Relaxed surfaces of Pt5ZrAl (C2/m)

Miller indices refer to the conventional cell with roughly a = 27.9 Å, b = 4.0 Å, c = 3.9 Å, beta = 92.5°. A slab's termination, or an adsorbate's site, needn't be the most stable one. Unless it was free, the lattice is the bulk crystal's, which may come from another functional.

A (71-1) slab (10 Al, 50 Pt and 10 Zr atoms), relaxed in r2SCAN:
70
Lattice="5.6102 0 0 1.1594 16.8933 0 0 0 24.5558" pbc="T T F"
Pt 2.814 4.813 7.539
Pt 1.434 2.369 7.57
Pt 4.197 2.373 7.57
Zr 5.62 4.84 7.592
Pt 4.285 7.32 7.62
Pt 1.169 16.734 7.611
Pt 1.442 7.33 7.694
Al 2.715 9.502 7.715
Pt 5.707 9.727 7.696
Pt 2.529 14.294 7.721
Pt 5.381 14.301 7.722
Zr 3.97 16.767 7.656
Pt 3.815 11.68 7.926
Al 1.153 12.066 7.903
Al 5.61 7.972 9.741
Zr 2.82 3.231 9.757
Pt 1.409 0.767 9.926
Pt 4.209 0.769 9.928
Pt 5.615 3.243 9.885
Pt 1.454 5.659 9.853
Pt 4.239 5.728 9.886
Zr 1.154 15.194 9.883
Pt 2.945 8.181 9.966
Pt 3.969 15.205 9.979
Pt 2.53 12.731 10.092
Pt 5.34 12.696 10.067
Pt 1.059 10.212 10.209
Al 3.976 10.464 10.229
Pt 5.725 6.673 12.041
Pt 4.224 4.138 12.142
Al 2.78 6.413 12.117
Pt 2.795 1.671 12.221
Zr 5.607 1.682 12.223
Pt 1.41 4.164 12.188
Pt 1.153 13.642 12.335
Zr 3.951 13.631 12.333
Pt 2.554 16.103 12.278
Pt 5.359 16.103 12.278
Al 1.168 8.899 12.439
Pt 2.538 11.149 12.368
Pt 5.334 11.175 12.414
Pt 3.833 8.64 12.515
Al 5.582 4.849 14.326
Pt 2.889 5.101 14.347
Pt 1.418 2.582 14.464
Pt 4.218 2.617 14.489
Pt 5.589 0.108 14.576
Pt 1.003 7.132 14.589
Pt 2.539 14.546 14.629
Pt 5.349 14.544 14.628
Zr 2.794 0.119 14.673
Pt 5.319 9.584 14.67
Pt 2.494 9.654 14.703
Pt 3.943 12.07 14.671
Al 3.948 7.341 14.815
Zr 1.127 12.082 14.798
Pt 5.743 3.633 16.63
Al 2.795 3.246 16.652
Pt 1.418 1.019 16.835
Pt 4.177 1.012 16.834
Al 1.233 5.81 16.841
Pt 3.851 5.585 16.859
Pt 2.506 7.983 16.862
Pt 5.273 7.993 16.935
Zr 1.138 15.439 16.899
Pt 3.939 15.472 16.945
Pt 1.134 10.499 17.016
Zr 3.938 10.473 16.963
Pt 2.513 12.944 16.985
Pt 5.361 12.94 16.986

A (711) slab (10 Al, 50 Pt and 10 Zr atoms), relaxed in r2SCAN:
70
Lattice="5.6102 0 0 -1.7616 17.2378 0 0 0 24.567" pbc="T T F"
Pt -0.076 6.636 7.629
Pt 2.762 1.651 7.71
Pt 1.362 4.099 7.664
Pt 4.121 4.097 7.668
Zr 2.727 6.609 7.672
Pt 1.295 9.08 7.659
Pt 4.141 9.078 7.666
Zr -0.039 1.641 7.789
Al -0.142 11.288 7.878
Pt 2.334 11.806 7.854
Al 1.184 14.192 7.919
Pt -0.359 16.388 7.931
Pt 2.428 16.445 7.899
Pt 3.791 14.096 8.093
Zr -0.09 8.232 9.849
Zr 2.738 3.307 9.878
Pt 4.081 10.762 9.937
Pt 0.038 13.111 9.88
Pt -0.06 3.298 10.006
Pt 1.327 5.779 9.964
Pt 4.126 5.768 9.966
Pt 2.734 8.226 9.952
Al 3.847 15.823 9.995
Pt 4.131 0.839 10.119
Pt 1.308 0.872 10.117
Pt 1.302 10.612 10.051
Al 2.723 13.004 10.109
Pt 0.922 15.704 10.337
Pt 2.858 14.73 12.034
Pt 4.161 12.288 12.241
Pt 1.34 12.35 12.209
Al 2.791 0.215 12.29
Pt 4.106 2.528 12.326
Zr -0.078 4.956 12.287
Pt 2.736 4.952 12.273
Pt 1.328 7.408 12.284
Pt 4.133 7.408 12.284
Pt -0.08 9.865 12.294
Zr 2.734 9.86 12.28
Al -0.135 14.602 12.277
Pt 1.316 2.467 12.358
Pt 5.408 0.087 12.533
Pt -0.027 16.35 14.23
Pt 4.135 13.978 14.448
Al -0.067 1.813 14.458
Pt 1.355 4.205 14.516
Pt 1.348 13.945 14.45
Pt 4.185 4.055 14.63
Pt -0.078 6.591 14.615
Pt 1.329 9.038 14.603
Pt 4.141 9.049 14.601
Pt 2.716 11.519 14.561
Al 2.658 16.231 14.572
Pt 2.618 1.706 14.687
Zr 2.746 6.585 14.718
Zr -0.081 11.51 14.689
Pt 4.475 0.721 16.474
Al 1.473 0.624 16.648
Pt 1.254 15.666 16.636
Pt 0.322 3.011 16.713
Al 2.798 3.529 16.689
Pt -1.534 15.609 16.668
Zr 2.695 13.176 16.778
Pt 1.361 5.737 16.908
Pt 4.126 5.739 16.901
Zr -0.071 8.207 16.895
Pt 2.733 8.181 16.938
Pt 1.294 10.718 16.903
Pt 4.145 10.719 16.899
Pt -0.106 13.166 16.857

A (100) slab (2 Al, 10 Pt and 2 Zr atoms), relaxed in r2SCAN with the first 6 atoms held:
14
Lattice="3.9553 0 0 0 3.9787 0 0 0 27.169" pbc="T T F"
Pt 0 0.387 11.526
Pt 1.978 2.399 11.474
Zr 1.978 0.417 13.515
Pt 0 2.411 13.543
Pt 0 0.425 15.572
Pt 1.978 2.414 15.572
Al 0 0.565 7.66
Pt 1.978 3.116 7.711
Pt 0 2.222 9.466
Al 1.978 0.494 9.739
Pt 0 2.417 17.599
Zr 1.978 0.427 17.708
Pt 0 0.427 19.565
Pt 1.978 2.416 19.564

A (20-1) slab (12 Al, 60 Pt and 12 Zr atoms), relaxed in r2SCAN:
84
Lattice="7.9106 0 0 -1.9776 14.402 0 0 0 26.5669" pbc="T T F"
Pt 5.933 13.907 7.641
Pt 1.95 1.438 8.078
Pt 5.961 1.437 8.078
Al 1.978 7.661 8.366
Al 5.932 7.654 8.359
Pt -0.008 9.331 8.529
Pt 3.964 9.334 8.528
Pt 3.954 3.473 8.646
Pt 0.001 3.534 8.687
Zr 1.978 11.413 8.836
Zr 5.933 11.459 8.816
Pt 1.982 5.317 9.241
Pt 5.927 5.315 9.236
Pt 0.112 13.281 9.198
Pt 3.844 13.281 9.199
Zr 3.954 0.954 9.735
Zr 0.001 0.993 9.838
Pt 0 7.018 10.107
Pt 3.955 7.022 10.104
Pt 1.99 2.857 10.433
Pt 5.92 2.854 10.43
Pt 5.934 9.029 10.461
Pt 1.977 9.057 10.455
Pt -0.014 11.003 10.769
Pt 3.97 11.002 10.769
Al 3.957 4.654 10.93
Al -0.003 4.661 10.961
Pt 1.978 12.91 11.258
Pt 5.933 12.903 11.281
Pt 1.982 0.441 11.823
Pt 5.929 0.443 11.824
Al 1.98 6.743 11.851
Al 5.931 6.758 11.878
Pt 0.002 8.591 12.338
Pt 3.953 8.588 12.338
Pt 3.955 2.427 12.353
Pt 0.001 2.466 12.376
Pt 1.988 4.412 12.749
Pt 5.922 4.41 12.74
Zr 1.978 10.506 12.842
Zr 5.933 10.508 12.831
Pt 0 12.438 13.283
Pt 3.955 12.438 13.283
Zr 1.978 14.369 13.736
Zr 5.933 14.371 13.725
Pt -0.01 6.063 13.818
Pt 3.966 6.064 13.827
Pt 1.975 1.884 14.229
Pt 5.936 1.886 14.229
Pt 1.977 8.008 14.191
Pt 5.933 8.047 14.214
Al -0.002 3.731 14.715
Al 3.957 3.717 14.689
Pt -0.004 10.033 14.744
Pt 3.96 10.032 14.743
Pt 1.978 11.974 15.286
Pt 5.932 11.967 15.309
Al 1.981 5.813 15.606
Al 5.931 5.82 15.637
Pt 0.014 13.873 15.798
Pt 3.941 13.874 15.798
Pt 0.001 1.417 16.112
Pt 3.954 1.445 16.106
Pt -0.012 7.618 16.134
Pt 3.968 7.62 16.137
Pt 1.978 3.457 16.46
Pt 5.933 3.453 16.463
Zr 1.977 9.482 16.729
Zr 5.934 9.521 16.832
Pt -0.005 5.158 17.326
Pt 3.961 5.16 17.331
Pt -0.112 11.595 17.368
Pt 4.067 11.596 17.368
Zr 5.933 13.464 17.731
Zr 1.978 13.418 17.751
Pt 1.977 6.941 17.88
Pt 5.934 7.001 17.92
Pt 1.986 1.144 18.038
Pt 5.925 1.14 18.039
Al 0 2.814 18.201
Al 3.956 2.821 18.208
Pt 0.028 9.037 18.489
Pt 3.928 9.038 18.489
Pt 1.978 10.97 18.926
